Relaxed surfaces of Ca5Te3 (I4/mmm)

Miller indices refer to the conventional cell with roughly a = 4.5 Å, c = 30.1 Å. A slab's termination, or an adsorbate's site, needn't be the most stable one. Unless it was free, the lattice is the bulk crystal's, which may come from another functional.

A (110) slab (20 Ca and 12 Te atoms, net moment 0.2 μB), relaxed in r2SCAN+rVV10:
32
Lattice="6.2943 0 0 -3.1471 14.5886 0 0 0 24.4614" pbc="T T F"
Te 0 3.137 7.343
Te 3.147 11.452 7.343
Te 3.147 0 7.379
Ca 0 0 7.601
Ca 3.147 3.151 7.636
Ca 0 11.438 7.636
Ca 0 6.158 7.97
Ca 3.147 8.431 7.97
Ca 3.147 0 10.6
Ca 0 3.19 10.59
Ca 3.147 11.399 10.59
Te 0 0 10.675
Te 3.147 3.093 10.707
Te 0 11.496 10.707
Ca 3.147 6.162 10.771
Ca 0 8.427 10.771
Ca 0 6.162 13.691
Ca 3.147 8.427 13.691
Te 3.147 0 13.786
Te 0 3.093 13.755
Te 3.147 11.496 13.755
Ca 0 0 13.861
Ca 3.147 3.19 13.871
Ca 0 11.399 13.871
Ca 3.147 6.158 16.492
Ca 0 8.431 16.492
Ca 0 3.151 16.825
Ca 3.147 11.438 16.825
Ca 3.147 0 16.86
Te 0 0 17.082
Te 3.147 3.137 17.118
Te 0 11.452 17.118

A (001) slab (5 Ca and 3 Te atoms, net moment 0.2 μB), relaxed in r2SCAN+rVV10 with the first 2 atoms held:
8
Lattice="4.4507 0 0 0 4.4507 0 0 0 26.5737" pbc="T T F"
Ca 0 0 12.639
Te 2.225 2.225 12.699
Ca 0 0 7.374
Ca 2.225 2.225 9.588
Te 0 0 15.804
Ca 2.225 2.225 15.912
Ca 0 0 18.911
Te 2.225 2.225 19.12

A (118) slab (25 Ca and 15 Te atoms, net moment 3.6 μB), relaxed in r2SCAN+rVV10 with the first 18 atoms held:
40
Lattice="6.2943 0 0 3.1471 19.2691 0 0 0 28.7477" pbc="T T F"
Te 3.147 8.989 11.991
Ca 6.294 8.989 11.991
Te 3.147 4.546 12.314
Ca 6.294 4.501 12.275
Ca 6.294 0.147 12.675
Ca 3.147 15.775 13.69
Ca 3.147 11.421 14.09
Te 6.294 11.376 14.051
Ca 3.147 6.933 14.374
Te 6.294 6.933 14.374
Ca 3.147 2.445 14.658
Te 6.294 2.49 14.697
Ca 6.294 17.36 15.058
Ca 6.294 13.719 16.072
Te 3.147 9.32 16.433
Ca 6.294 9.365 16.472
Te 3.147 4.877 16.757
Ca 6.294 4.877 16.757
Te 3.147 8.692 7.484
Ca 6.294 8.795 7.778
Ca 6.294 3.517 8.594
Ca 3.147 19.075 9.127
Te 6.294 11.185 9.602
Ca 3.147 10.996 9.658
Te 6.294 6.474 9.798
Ca 3.147 6.618 9.861
Ca 3.147 1.956 10.467
Ca 6.294 17.575 11.317
Te 3.147 13.451 11.615
Ca 6.294 13.476 11.776
Ca 6.294 0.415 16.969
Te 3.147 0.407 17.134
Ca 3.147 15.712 17.337
Ca 3.147 12.083 17.916
Ca 3.147 7.122 18.836
Te 6.294 7.384 18.874
Te 6.294 2.675 19.148
Ca 3.147 2.862 19.1
Ca 6.294 5.128 20.922
Te 3.147 5.162 21.259

A (112) slab (20 Ca and 12 Te atoms, net moment 0.1 μB), relaxed in r2SCAN+rVV10 with the first 13 atoms held:
32
Lattice="6.2943 0 0 0 14.9242 0 0 0 26.6855" pbc="T T F"
Ca 0 7.49 11.028
Te 0 10.515 11.681
Ca 3.147 10.457 11.668
Ca 0 13.597 12.345
Te 3.147 13.597 12.345
Te 0 1.754 13.01
Ca 3.147 1.813 13.023
Ca 0 4.779 13.663
Ca 3.147 6.827 14.104
Ca 0 9.793 14.744
Te 3.147 9.852 14.757
Te 0 12.933 15.422
Ca 3.147 12.933 15.422
Ca 0 5.829 7.961
Ca 3.147 8.127 8.411
Te 3.147 11.172 8.473
Ca 0 11.109 8.676
Te 0 14.193 9.149
Ca 3.147 14.178 9.331
Ca 0 2.33 9.945
Te 3.147 2.275 9.854
Ca 3.147 5.227 10.594
Ca 0 1.142 16.203
Te 3.147 1.11 16.152
Ca 3.147 4.205 16.437
Ca 0 6.33 16.895
Ca 3.147 9.019 17.712
Te 0 9.175 17.961
Ca 0 12.286 18.429
Te 3.147 12.068 18.566
Ca 3.147 0.117 19.065
Te 0 0.386 19.277

A (112) slab (20 Ca and 12 Te atoms, net moment 3.7 μB), relaxed in r2SCAN+rVV10:
32
Lattice="6.2943 0 0 0 14.9242 0 0 0 26.8837" pbc="T T F"
Te 0 10.466 8.016
Ca 0 7.409 8.18
Ca 3.147 10.48 8.366
Te 3.147 13.567 8.696
Ca 0 13.486 8.905
Te 0 1.651 9.258
Ca 3.147 1.695 9.54
Ca 0 4.479 10.421
Ca 3.147 6.739 10.654
Ca 0 9.785 11.234
Te 3.147 9.803 11.349
Ca 3.147 12.901 11.848
Te 0 12.888 11.919
Ca 0 1.103 12.445
Te 3.147 1.023 12.541
Ca 3.147 4.031 13.286
Ca 0 6.248 13.597
Te 0 9.255 14.343
Ca 3.147 9.176 14.438
Ca 0 12.301 15.035
Te 3.147 12.315 14.965
Te 0 0.476 15.535
Ca 3.147 0.493 15.65
Ca 0 3.54 16.229
Ca 3.147 5.8 16.462
Ca 0 8.584 17.344
Te 3.147 8.628 17.626
Ca 3.147 11.717 17.979
Te 0 11.636 18.188
Ca 0 14.723 18.518
Ca 3.147 2.87 18.704
Te 3.147 14.737 18.868

A (114) slab (20 Ca and 12 Te atoms), relaxed in r2SCAN+rVV10 with the first 12 atoms held:
32
Lattice="6.2943 0 0 3.1471 15.8885 0 0 0 26.2339" pbc="T T F"
Ca 6.294 3.242 11.257
Te 3.147 12.148 11.672
Ca 6.294 12.148 11.672
Ca 3.147 5.166 12.087
Te 6.294 15.043 12.921
Ca 3.147 15.098 12.945
Te 3.147 8.007 13.313
Ca 6.294 7.952 13.289
Ca 3.147 1.996 14.147
Ca 3.147 10.902 14.562
Te 6.294 10.902 14.562
Ca 6.294 3.919 14.977
Te 3.15 10.548 7.433
Ca 6.297 10.767 7.676
Ca 3.199 4.245 8.705
Te 6.299 13.57 8.726
Ca 3.152 13.38 8.852
Ca 6.372 6.329 9.543
Te 6.304 0.403 10.008
Ca 3.156 0.505 10.115
Ca 3.148 9.216 10.295
Te 6.294 9.277 10.374
Te 3.148 13.773 15.86
Ca 6.293 13.834 15.939
Ca 3.138 6.657 16.119
Te 6.284 6.759 16.226
Ca 6.216 0.832 16.691
Ca 6.289 9.67 17.382
Ca 3.095 2.917 17.529
Te 3.142 9.48 17.508
Ca 3.144 12.283 18.558
Te 6.291 12.502 18.801

A (118) slab (25 Ca and 15 Te atoms, net moment 0.9 μB), relaxed in r2SCAN+rVV10 with the first 24 atoms held:
40
Lattice="6.2943 0 0 3.1471 19.2691 0 0 0 30.7304" pbc="T T F"
Te 3.147 8.989 11.991
Ca 6.294 8.989 11.991
Te 3.147 4.546 12.314
Ca 6.294 4.501 12.275
Ca 6.294 0.147 12.675
Ca 3.147 15.775 13.69
Ca 3.147 11.421 14.09
Te 6.294 11.376 14.051
Ca 3.147 6.933 14.374
Te 6.294 6.933 14.374
Ca 3.147 2.445 14.658
Te 6.294 2.49 14.697
Ca 6.294 17.36 15.058
Ca 6.294 13.719 16.072
Te 3.147 9.32 16.433
Ca 6.294 9.365 16.472
Te 3.147 4.877 16.757
Ca 6.294 4.877 16.757
Ca 6.294 0.389 17.041
Te 3.147 0.434 17.08
Ca 3.147 15.304 17.441
Ca 3.147 11.663 18.455
Te 6.294 7.264 18.816
Ca 3.147 7.309 18.855
Te 3.158 8.705 7.527
Ca 6.305 8.75 7.856
Te 6.305 11.227 9.629
Ca 3.157 11.002 9.654
Te 6.298 6.497 9.889
Ca 3.151 6.679 9.95
Te 3.172 13.515 11.598
Ca 6.322 13.487 11.803
Ca 3.153 2.882 19.068
Te 6.3 2.725 19.219
Ca 6.27 13.48 19.816
Ca 6.264 9.789 20.745
Ca 6.309 5.229 21.064
Te 3.161 5.194 21.336
Ca 3.088 11.861 22.013
Ca 3.078 8.081 22.543

A (116) slab (20 Ca and 12 Te atoms, net moment 0.6 μB), relaxed in r2SCAN+rVV10 with the first 16 atoms held:
32
Lattice="6.2943 0 0 0 17.3772 0 0 0 26.4367" pbc="T T F"
Ca 0 14.944 11
Te 3.147 14.894 10.968
Ca 3.147 3.583 11.145
Ca 0 10.538 11.897
Te 3.147 10.538 11.897
Ca 3.147 0.115 12.649
Ca 0 6.131 12.794
Te 3.147 6.181 12.827
Te 0 13.184 13.61
Ca 3.147 13.234 13.643
Ca 0 1.873 13.787
Te 0 8.828 14.539
Ca 3.147 8.828 14.539
Ca 0 15.782 15.291
Ca 3.147 4.421 15.436
Te 0 4.471 15.469
Te 3.147 9.65 7.455
Ca 0 9.803 7.716
Ca 0 4.936 9.075
Te 0 12.396 9.208
Ca 3.147 12.218 9.318
Te 0 7.863 10.103
Ca 3.147 7.91 10.092
Ca 0 1.362 10.181
Ca 3.147 0.626 16.256
Ca 0 11.456 16.345
Te 3.147 11.502 16.334
Ca 0 7.148 17.119
Te 3.147 6.97 17.229
Ca 3.147 14.43 17.361
Ca 3.147 9.563 18.72
Te 0 9.716 18.981

A (312) slab (40 Ca and 24 Te atoms, net moment 2.5 μB), relaxed in r2SCAN+rVV10:
64
Lattice="14.0744 0 0 2.8149 14.6563 0 0 0 26.0263" pbc="T T F"
Te 5.74 3.322 7.694
Te 12.704 0.173 7.995
Ca 12.758 3.214 8.039
Ca 5.623 6.329 8.028
Te 8.569 11.888 8.225
Ca 5.826 0.298 8.29
Ca 15.576 11.785 8.657
Ca 8.344 8.938 8.966
Te 1.468 3.538 9.069
Ca 1.377 6.668 9.138
Ca 8.316 3.558 9.371
Te 8.539 0.407 9.502
Ca 1.277 0.426 9.607
Te 4.297 11.985 9.702
Ca 11.14 11.91 9.92
Ca 11.323 6.78 10.26
Ca 4.224 8.986 10.36
Ca 4.244 3.674 10.494
Te 11.21 3.678 10.621
Ca 11.307 0.536 10.837
Te 4.183 0.538 10.866
Ca 7.112 12.022 11.05
Te 14.015 12.105 11.267
Ca 7.069 6.839 11.748
Ca 14.13 9.069 11.652
Ca 14.128 3.875 11.915
Te 6.962 3.781 12.133
Ca 7.052 0.672 12.298
Te 14.049 0.69 12.362
Ca 2.867 12.135 12.564
Te 9.818 12.246 12.699
Ca 9.85 9.161 12.844
Ca 2.817 6.982 13.182
Te 2.849 3.897 13.327
Ca 9.8 4.009 13.463
Ca 2.8 0.814 13.729
Te 9.878 0.796 13.664
Te 5.705 12.362 13.893
Ca 12.613 12.268 14.111
Ca 5.598 9.304 14.278
Ca 12.612 7.074 14.374
Te 12.727 4.038 14.759
Ca 5.555 4.121 14.976
Te 5.669 0.949 15.161
Ca 12.619 0.951 15.189
Te 15.532 12.465 15.405
Ca 8.423 12.469 15.532
Ca 8.442 7.157 15.666
Ca 15.418 9.363 15.766
Ca 1.527 4.233 16.106
Te 8.37 4.158 16.324
Ca 8.575 1.061 16.42
Te 1.313 1.079 16.525
Ca 4.351 12.585 16.656
Ca 11.29 9.475 16.888
Te 11.199 12.605 16.957
Ca 4.323 7.205 17.061
Ca 11.165 4.358 17.37
Ca 4.026 1.188 17.736
Te 4.098 4.255 17.801
Te 11.223 1.314 18.032
Ca 7.044 9.814 17.998
Ca 13.983 12.929 17.987
Te 6.927 12.821 18.332

A (211) slab (30 Ca and 18 Te atoms, net moment 0.1 μB), relaxed in r2SCAN+rVV10 with the first 18 atoms held:
48
Lattice="9.9521 0 0 2.9856 14.6225 0 0 0 26.5857" pbc="T T F"
Ca 7.962 11.757 11.132
Ca 7.962 6.639 11.482
Te 7.962 3.551 11.692
Ca 7.962 0.406 11.907
Te 10.947 11.884 12.121
Ca 10.947 8.796 12.332
Ca 0.995 3.679 12.681
Te 0.995 0.474 12.9
Ca 3.981 11.892 13.118
Ca 3.981 6.774 13.467
Te 3.981 3.687 13.678
Ca 3.981 0.542 13.893
Te 6.966 12.019 14.107
Ca 6.966 8.932 14.318
Ca 6.966 3.814 14.667
Te 6.966 0.61 14.885
Ca 9.952 12.027 15.104
Ca 9.952 6.91 15.453
Te 6.071 3.182 7.608
Ca 6.214 0.144 8.106
Ca 6.032 6.171 8.086
Te 9.04 11.718 8.067
Ca 8.887 8.758 8.704
Ca 8.937 3.359 8.796
Te 9.096 0.21 8.86
Ca 11.912 11.68 9.217
Te 1.982 3.409 9.621
Ca 2.004 6.481 9.723
Ca 1.952 0.305 10.033
Te 4.962 11.828 10.066
Ca 5.016 8.83 10.549
Ca 4.96 3.484 10.605
Te 4.96 0.331 10.897
Te 9.973 3.809 15.66
Ca 9.974 0.71 15.984
Te 3.028 12.194 16.139
Ca 2.984 9.065 16.328
Ca 3.013 3.953 16.579
Te 2.995 0.778 16.943
Ca 6.03 12.233 16.983
Ca 6.16 7.014 17.216
Ca 5.978 0.859 17.788
Te 5.863 3.999 17.761
Ca 9.255 9.239 18.108
Te 8.824 12.324 18.22
Ca 8.815 4.078 18.469
Ca 11.723 12.587 18.877
Te 8.867 0.998 18.979

A (325) slab (45 Ca and 27 Te atoms, net moment 3.7 μB), relaxed in r2SCAN+rVV10 with the first 27 atoms held:
72
Lattice="14.9242 0 0 0.6636 16.0335 0 0 0 27.2672" pbc="T T F"
Te 9.852 1.445 11.774
Te 13.597 14.263 11.822
Te 1.754 11.047 11.871
Ca 6.827 7.748 12.341
Ca 12.933 1.318 12.426
Ca 9.793 4.536 12.365
Ca 4.779 10.921 12.511
Ca 1.813 14.133 12.487
Te 12.933 4.407 13.03
Te 9.852 7.623 12.981
Te 1.09 1.19 13.078
Ca 6.827 13.925 13.548
Ca 12.933 7.495 13.634
Ca 9.793 10.714 13.573
Ca 4.116 1.065 13.719
Ca 1.149 4.277 13.695
Te 12.933 10.584 14.237
Te 9.852 13.8 14.189
Te 1.09 7.368 14.286
Ca 9.13 0.858 14.78
Ca 6.163 4.069 14.756
Ca 12.933 13.672 14.841
Ca 4.116 7.242 14.926
Ca 1.149 10.454 14.902
Te 12.27 0.728 15.445
Te 9.188 3.944 15.397
Te 1.09 13.545 15.494
Te 11.268 15.149 8.042
Ca 8.302 15.827 8.232
Ca 10.693 2.093 8.882
Ca 14.231 15.169 8.955
Ca 7.503 4.41 9.145
Te 10.495 5.213 9.228
Te 13.721 2.104 9.349
Te 2.3 14.829 9.353
Ca 13.582 5.071 10.121
Ca 10.607 8.209 10.097
Ca 1.849 1.791 10.153
Ca 7.63 11.651 10.264
Ca 5.162 14.616 10.304
Te 1.755 4.941 10.541
Te 13.671 8.134 10.51
Te 10.637 11.272 10.454
Ca 10.542 14.373 11.074
Ca 13.628 11.123 11.33
Ca 1.787 7.96 11.365
Ca 6.755 1.495 11.455
Ca 4.605 4.691 11.607
Ca 6.33 10.348 15.677
Ca 4.186 13.464 15.835
Ca 9.15 7.058 15.968
Ca 0.502 0.589 16.134
Ca 12.218 3.844 16.139
Te 0.418 3.684 16.677
Te 12.235 6.932 16.716
Te 9.195 10.071 16.728
Ca 5.586 0.484 16.986
Ca 9.076 13.164 17.095
Ca 12.293 10 17.184
Ca 0.393 6.795 17.278
Ca 3.494 3.811 17.408
Te 8.493 0.125 17.907
Te 12.127 13.042 17.939
Te 0.437 9.837 18.018
Ca 8.431 3.162 18.246
Ca 3.382 10.772 18.283
Ca 11.592 0.128 18.378
Ca 15.145 12.939 18.411
Ca 3.385 14.917 19.105
Te 11.422 3.146 19.156
Te 15.366 15.986 19.232
Ca 14.421 3.009 19.493

A (310) slab (40 Ca and 24 Te atoms), relaxed in r2SCAN+rVV10:
64
Lattice="14.0744 0 0 7.0372 14.5886 0 0 0 24.8721" pbc="T T F"
Te 7.073 0 7.376
Te 14.214 3.097 7.352
Te 7.177 11.491 7.352
Ca 0.197 0 7.677
Ca 7.117 3.075 7.719
Ca 14.154 11.514 7.719
Ca 14.084 6.118 7.884
Ca 7.047 8.47 7.884
Te 9.909 3.122 8.782
Te 16.946 11.467 8.782
Te 2.894 0 8.916
Ca 9.716 0 9.009
Ca 2.684 3.171 9.07
Ca 9.721 11.418 9.07
Ca 9.914 6.201 9.174
Ca 16.951 8.388 9.174
Ca 5.674 0 10.236
Ca 12.72 3.197 10.153
Ca 5.682 11.391 10.153
Te 12.628 0 10.257
Te 5.567 3.105 10.348
Te 12.604 11.483 10.348
Ca 5.698 6.161 10.46
Ca 12.735 8.428 10.46
Ca 1.41 0 11.728
Ca 8.496 3.208 11.651
Ca 15.533 11.381 11.651
Te 8.418 0 11.782
Ca 15.469 6.182 11.779
Ca 8.432 8.407 11.779
Te 15.418 3.107 11.852
Te 8.381 11.481 11.852
Te 11.323 3.107 13.02
Te 18.36 11.481 13.02
Te 4.249 0 13.09
Ca 11.257 0 13.144
Ca 11.272 6.182 13.093
Ca 4.235 8.407 13.093
Ca 4.171 3.208 13.221
Ca 11.208 11.381 13.221
Ca 6.969 6.161 14.412
Ca 14.006 8.428 14.412
Te 7.1 3.105 14.524
Te 14.137 11.483 14.524
Te 0.039 0 14.615
Ca 6.993 0 14.636
Ca 14.022 3.197 14.719
Ca 6.985 11.391 14.719
Ca 16.828 6.201 15.698
Ca 9.79 8.388 15.698
Ca 9.983 3.171 15.802
Ca 17.02 11.418 15.802
Ca 2.951 0 15.863
Te 9.773 0 15.956
Te 2.758 3.122 16.09
Te 9.795 11.467 16.09
Ca 12.657 6.118 16.988
Ca 5.62 8.47 16.988
Ca 12.47 0 17.195
Ca 5.55 3.075 17.153
Ca 12.587 11.514 17.153
Te 5.594 0 17.496
Te 12.527 3.097 17.52
Te 19.564 11.491 17.52

A (323) slab (45 Ca and 27 Te atoms, net moment 1.8 μB), relaxed in r2SCAN+rVV10 with the first 26 atoms held:
72
Lattice="16.0473 0 0 -6.7892 14.7056 0 0 0 25.8334" pbc="T T F"
Ca 0.617 14.084 10.976
Ca -2.469 10.82 11.184
Te 7.406 2.506 11.373
Ca 10.492 7.731 11.414
Te -2.469 14.006 11.588
Ca 7.406 5.576 11.762
Te 10.492 10.801 11.804
Ca 4.32 2.487 11.993
Ca -5.555 13.929 12.2
Ca 7.406 10.664 12.408
Te 1.234 2.35 12.597
Ca 4.32 7.576 12.638
Te 7.406 13.851 12.813
Ca 1.234 5.42 12.987
Te 4.32 10.646 13.028
Ca 14.196 2.332 13.217
Ca 4.32 13.773 13.425
Ca 1.234 10.509 13.633
Te 11.11 2.195 13.822
Ca -1.852 7.42 13.863
Te 1.234 13.695 14.037
Ca 11.11 5.265 14.212
Te -1.852 10.49 14.253
Ca 8.024 2.176 14.442
Ca -1.852 13.618 14.65
Ca 11.11 10.353 14.857
Te 9.721 3.108 7.591
Ca -0.298 11.359 7.742
Te -0.105 14.317 7.848
Te -3.284 11.282 7.998
Ca 6.865 2.633 8.321
Ca -3.084 8.257 8.319
Ca 9.808 5.944 8.356
Ca -3.099 14.386 8.596
Te 3.696 2.815 8.773
Ca 9.808 11.159 8.835
Te -6.209 14.302 9.054
Te 6.744 11.17 9.222
Ca 6.789 8.135 9.301
Ca 0.669 2.685 9.606
Ca 3.736 5.734 9.666
Ca 6.784 14.244 9.816
Te 13.65 2.616 10.075
Ca 3.764 11.011 10.058
Ca 0.474 7.845 10.285
Te 3.72 14.08 10.334
Ca 10.498 2.509 10.493
Te 0.663 10.945 10.591
Ca 13.46 5.541 10.822
Ca 8.097 7.46 14.84
Te 4.906 2.02 15.011
Ca 5.063 5.138 15.286
Te -4.982 13.59 15.304
Te 8.001 10.409 15.559
Ca 1.821 2.092 15.694
Ca 7.936 13.49 15.775
Ca 1.793 7.192 16.041
Ca 4.922 10.24 16.003
Te 14.837 1.839 16.446
Ca -1.389 4.899 16.371
Te 4.971 13.361 16.608
Ca 11.718 1.823 16.783
Te 1.892 10.154 16.829
Ca 1.92 13.293 16.99
Ca 11.707 7.205 17.219
Ca -1.241 10.018 17.218
Ca 8.633 4.719 17.307
Te 8.687 1.674 17.641
Te -1.05 13.176 17.8
Ca 5.587 1.577 17.928
Te -4.231 10.132 18.033
Ca -3.999 13.133 18.128

A (314) slab (40 Ca and 24 Te atoms, net moment 4 μB), relaxed in r2SCAN+rVV10:
64
Lattice="14.0744 0 0 -1.4074 14.8577 0 0 0 25.9108" pbc="T T F"
Te 5.767 3.521 7.433
Ca 12.79 3.523 7.779
Te 12.69 0.511 7.996
Ca 5.839 0.603 8.264
Ca 8.429 9.359 8.435
Te 4.376 12.356 8.552
Ca 1.211 6.87 8.743
Te 1.488 3.827 8.794
Ca 11.186 12.37 8.859
Ca 8.25 3.805 9.047
Te 8.547 0.763 9.532
Ca 4.276 9.472 9.507
Ca 1.271 0.8 9.581
Ca 11.444 7.273 9.793
Te -0.022 12.59 9.949
Ca 4.307 4.127 10.056
Ca 6.975 12.574 10.23
Te 11.162 4.203 10.252
Te 4.173 1.043 10.834
Ca 11.313 1.086 10.803
Ca 0.087 9.705 10.892
Ca 7.013 7.475 11.306
Ca 2.844 12.784 11.282
Ca 0.051 4.423 11.608
Te 9.845 12.92 11.574
Te 6.964 4.44 11.771
Ca 9.798 9.886 12.078
Te -0.015 1.337 12.316
Ca 7.026 1.322 12.259
Ca 2.812 7.667 12.454
Ca 12.729 13.056 12.81
Te 2.895 4.645 12.946
Te 5.55 13.146 12.964
Ca 9.791 4.734 13.1
Ca 5.633 10.124 13.457
Te 9.867 1.596 13.595
Ca 2.827 1.611 13.651
Ca 12.721 7.905 13.833
Te 1.48 13.351 14.14
Te 12.674 4.871 14.337
Ca 8.393 13.368 14.303
Ca 5.6 5.007 14.629
Ca 1.432 10.316 14.605
Ca 8.358 8.086 15.019
Ca 12.614 1.848 15.108
Te 5.679 1.89 15.077
Ca 1.47 5.217 15.681
Te 11.357 13.588 15.659
Ca 4.138 13.664 15.855
Te 8.467 5.2 15.961
Ca 11.075 10.518 16.118
Ca 8.581 2.133 16.33
Te 1.305 2.17 16.379
Ca 4.169 8.318 16.404
Ca 0.194 13.986 16.863
Ca 11.333 5.421 17.052
Te 6.956 13.964 17.117
Ca 7.234 10.921 17.168
Te 4.069 5.435 17.358
Ca 0.016 8.432 17.476
Ca 4.013 2.33 17.647
Te 11.236 2.422 17.915
Ca 9.729 14.268 18.132
Te 2.678 14.27 18.478

A (323) slab (45 Ca and 27 Te atoms), relaxed in r2SCAN+rVV10 with the first 30 atoms held:
72
Lattice="16.0473 0 0 -6.7892 14.7056 0 0 0 26.62" pbc="T T F"
Ca -2.469 10.82 11.184
Te 7.406 2.506 11.373
Ca 10.492 7.731 11.414
Te -2.469 14.006 11.588
Ca 7.406 5.576 11.762
Te 10.492 10.801 11.804
Ca 4.32 2.487 11.993
Ca -5.555 13.929 12.2
Ca 7.406 10.664 12.408
Te 1.234 2.35 12.597
Ca 4.32 7.576 12.638
Te 7.406 13.851 12.813
Ca 1.234 5.42 12.987
Te 4.32 10.646 13.028
Ca 14.196 2.332 13.217
Ca 4.32 13.773 13.425
Ca 1.234 10.509 13.633
Te 11.11 2.195 13.822
Ca -1.852 7.42 13.863
Te 1.234 13.695 14.037
Ca 11.11 5.265 14.212
Te -1.852 10.49 14.253
Ca 8.024 2.176 14.442
Ca -1.852 13.618 14.65
Ca 11.11 10.353 14.857
Te 4.938 2.039 15.047
Ca 8.024 7.265 15.088
Te -4.938 13.54 15.262
Ca 4.938 5.109 15.436
Te 8.024 10.335 15.477
Ca -0.314 11.532 7.722
Te -0.124 14.583 7.796
Te -3.295 11.345 7.977
Ca -2.917 8.295 8.263
Ca 6.504 2.914 8.473
Ca -3.14 14.437 8.616
Te 3.506 2.847 8.792
Ca 9.817 11.298 8.878
Te -6.24 14.39 9.057
Ca 6.98 8.034 9.169
Te 6.76 11.125 9.184
Ca 0.538 2.783 9.65
Ca 3.829 5.812 9.555
Ca 6.791 14.215 9.827
Te 13.522 2.617 10.017
Ca 3.8 11.02 10.051
Ca 0.447 7.874 10.2
Te 3.729 14.172 10.287
Te 0.69 10.989 10.54
Ca 10.542 2.596 10.839
Ca -2.457 5.561 10.825
Ca 0.651 14.119 10.867
Ca 1.809 1.989 15.745
Ca 7.97 13.449 15.773
Ca 4.945 10.222 16.005
Ca 1.841 7.241 16.08
Te 14.773 1.836 16.356
Ca -1.163 4.927 16.524
Te 4.993 13.338 16.588
Ca 11.721 1.769 16.801
Te 1.914 10.19 16.827
Ca 1.927 13.284 16.988
Ca -1.223 10.04 17.228
Ca 11.648 7.164 17.285
Te 8.713 1.645 17.634
Ca 8.516 4.672 17.587
Te -1.048 13.155 17.777
Ca 5.594 1.542 17.994
Te -4.217 10.11 18.021
Ca -4.015 13.152 18.163
Ca 2.76 4.479 18.536
Te 2.605 1.469 18.831

A (213) slab (30 Ca and 18 Te atoms, net moment 2 μB), relaxed in r2SCAN+rVV10 with the first 18 atoms held:
48
Lattice="9.9521 0 0 -0.9952 14.891 0 0 0 26.389" pbc="T T F"
Ca 7.962 1.197 11.079
Ca 0.995 4.544 11.41
Te 6.966 13 11.711
Ca 3.981 7.716 11.777
Te 0.995 1.397 12.054
Ca 6.966 9.968 12.332
Te 3.981 4.685 12.397
Ca 0 13.141 12.698
Ca 3.981 1.596 13.029
Ca 6.966 4.943 13.36
Ca 0 8.116 13.727
Te 2.986 13.399 13.661
Te 6.966 1.796 14.004
Te 0 5.084 14.347
Ca 2.986 10.367 14.282
Ca 5.971 13.54 14.648
Ca 0 1.995 14.979
Ca 2.986 5.342 15.31
Te 5.149 12.048 7.732
Ca 9.217 3.724 7.758
Te 9.049 0.786 8.077
Ca 1.768 6.925 8.323
Te 2.183 3.901 8.377
Ca 4.927 9.274 8.659
Ca 7.876 12.71 8.752
Ca 1.993 0.837 9.183
Ca 4.962 4.144 9.583
Te 0.936 12.661 9.676
Ca 8.103 7.322 9.97
Te 4.977 1.101 10.073
Te 7.936 4.275 10.46
Ca 1.071 9.774 10.538
Ca 4.008 12.886 10.453
Ca 5.937 8.305 15.479
Te 8.989 13.804 15.578
Te 2.998 2.152 16.003
Ca 8.861 10.741 16.251
Te 5.967 5.405 16.39
Ca 2.019 13.856 16.617
Ca 6.005 2.347 16.81
Ca 8.968 5.7 17.19
Ca 2.093 8.668 17.359
Ca 5.227 11.18 17.746
Te 4.928 14.239 17.701
Te 8.807 2.599 18.008
Te 1.882 5.801 18.359
Ca 7.969 14.38 18.376
Ca 1.734 2.808 18.663

A (101) slab (15 Ca and 9 Te atoms, net moment 0.1 μB), relaxed in r2SCAN+rVV10 with the first 8 atoms held:
24
Lattice="4.4507 0 0 -2.2254 14.7574 0 0 0 27.4459" pbc="T T F"
Ca 2.225 7.239 11.91
Te 2.225 10.299 12.376
Ca 2.225 13.415 12.852
Te 0 1.774 13.327
Ca 0 4.833 13.794
Ca 0 9.904 14.567
Te 0 13.079 15.052
Ca 2.225 1.498 15.536
Te 2.225 11.107 7.896
Ca 2.225 8.11 8.089
Ca 2.225 14.054 8.655
Te 0 2.314 8.8
Ca 0 5.247 9.524
Ca 0 10.684 10.079
Te 0 13.768 10.696
Ca 2.225 2.171 10.994
Ca 2.225 6.546 16.336
Te 2.225 9.604 16.717
Ca 2.225 12.666 17.335
Te 0 1.074 17.755
Ca 0 4.196 18.311
Ca 0 9.147 18.778
Te 0 12.167 19.51
Ca 2.225 0.415 19.789

A (213) slab (30 Ca and 18 Te atoms), relaxed in r2SCAN+rVV10 with the first 19 atoms held:
48
Lattice="9.9521 0 0 -0.9952 14.891 0 0 0 27.6416" pbc="T T F"
Te 6.966 1.796 11.688
Te 0 5.084 12.03
Ca 2.986 10.367 11.965
Ca 5.971 13.54 12.332
Ca 0 1.995 12.663
Ca 2.986 5.342 12.993
Te 8.957 13.798 13.295
Ca 5.971 8.515 13.36
Te 2.986 2.195 13.638
Ca 8.957 10.766 13.915
Te 5.971 5.483 13.98
Ca 1.99 13.939 14.282
Ca 5.971 2.394 14.613
Ca 8.957 5.741 14.943
Te 4.976 14.197 15.245
Ca 1.99 8.914 15.31
Te 8.957 2.594 15.588
Te 1.99 5.882 15.93
Ca 4.976 11.165 15.865
Te 8.06 4.193 8.023
Ca 8.136 7.215 8.245
Ca 8.21 1.242 8.934
Ca 0.963 4.415 9.21
Te 7.036 13.125 9.295
Te 1.147 1.349 9.679
Ca 4.174 7.617 9.727
Te 3.958 4.598 9.998
Ca 6.929 10.259 10.247
Ca -0.033 13.174 10.436
Ca 3.955 1.57 10.839
Ca 6.944 4.86 10.973
Te 2.971 13.383 11.305
Ca 0.017 8.12 11.439
Ca 7.966 14.335 16.227
Ca 2.004 2.826 16.655
Ca 5.007 6.103 16.799
Ca 8.018 9.118 16.98
Te 1.047 14.611 17.225
Te 4.972 3.051 17.598
Ca 0.92 11.528 17.908
Te 7.814 6.257 18.034
Ca 4.038 14.88 18.054
Ca 7.967 3.187 18.434
Ca 0.781 6.426 18.682
Ca 7.073 11.979 19.181
Te 7.827 0.159 19.294
Te 0.913 3.478 19.595
Ca 0.793 0.444 19.893
